Relaxed structures: Fd-3m ZnAl2S4(110) on P4mm BaTiO3(110)

1 cell of ZnAl2S4(110) on 3 of BaTiO3(110), with [1-10] along [1-11]; the film is strained by −0.9% and −2.4% in the plane and +1.3% along its normal. The learned potential PET-MAD placed the film on the substrate, for up to three pairs of terminations. DFT then relaxed up to 6 Å on each side of the interface, with the rest of the substrate held and the rest of the film rigid, and the same atoms of each slab alone.

The strained slab of Fd-3m ZnAl2S4(110) alone (24 Al, 48 S and 12 Zn atoms), relaxed in r2SCAN+rVV10:
84
Lattice="4.0379 5.6231 0 -8.0758 5.6231 0 0 0 35.84" pbc="T T F"
S -2.815 3.04 7.018
S -7.636 5.711 7.106
Al -1.395 1.363 7.639
Zn -1.774 4.25 8.638
S -4.514 5.615 8.643
S -2.712 8.215 8.556
Zn -4.622 3.33 8.706
S 1.66 5.377 8.843
Al -4.322 9.841 8.879
Al -6.503 6.631 8.99
S -0.229 2.583 9.13
S -5.373 8.212 10.348
Al -3.467 6.852 10.363
Al -1.508 1.153 10.633
S -7.586 5.463 10.636
S -1.596 5.462 10.556
S -3.462 2.542 10.662
Zn 1.563 3.227 12.286
Al -2.531 4.028 12.3
S -4.358 5.513 12.308
S -2.496 8.032 12.3
S -0.639 2.552 12.38
S 1.52 5.525 12.364
Al -0.47 6.83 12.351
Zn -6.426 4.649 12.474
S -3.449 2.556 13.977
S -1.558 5.455 13.976
Al -1.493 1.194 14.115
Al -3.512 6.817 14.116
S -7.616 5.456 14.253
S -5.468 8.179 14.254
S -0.502 2.459 15.903
Zn -4.506 3.27 15.902
Zn -0.5 4.74 15.903
S 1.673 5.478 15.902
S -4.509 5.552 15.902
Al -6.541 6.818 15.902
S -2.642 8.158 15.901
Al -4.522 9.63 15.901
S -7.614 5.455 17.549
S -5.468 8.18 17.551
Al -1.493 1.194 17.69
Al -3.512 6.817 17.688
S -3.449 2.556 17.828
S -1.559 5.456 17.827
S -0.623 2.535 19.475
Zn 1.551 3.27 19.475
Al -2.503 4.007 19.475
Zn -6.557 4.74 19.476
S -4.384 5.478 19.475
S 1.548 5.552 19.475
Al -0.484 6.818 19.476
S -2.521 8.083 19.476
S -3.449 2.556 21.124
S -1.558 5.455 21.123
Al -1.493 1.194 21.262
Al -3.512 6.817 21.263
S -7.616 5.456 21.4
S -5.468 8.179 21.401
Zn -0.376 4.655 22.919
S -4.545 5.527 23.006
Al -6.566 6.862 23.044
S -2.626 8.196 23.009
Al -4.568 9.632 23.044
S -0.529 2.427 23.082
Zn -4.438 3.225 23.097
S 1.694 5.513 23.083
S -7.672 5.494 24.672
Al -3.538 6.826 24.705
S -5.46 8.173 24.736
S -1.575 5.459 24.752
Al -1.5 1.186 25.093
S -3.424 2.534 25.098
Zn -6.336 4.597 26.121
Al -2.205 4.077 26.477
S -4.313 5.347 26.492
Al -0.474 6.519 26.471
S -2.381 8.063 26.487
S -0.594 2.547 26.76
S 1.512 5.52 26.756
Zn 1.674 3.188 26.967
Al -3.62 6.901 28
S -1.709 5.553 28.299
S -5.253 8.029 28.804
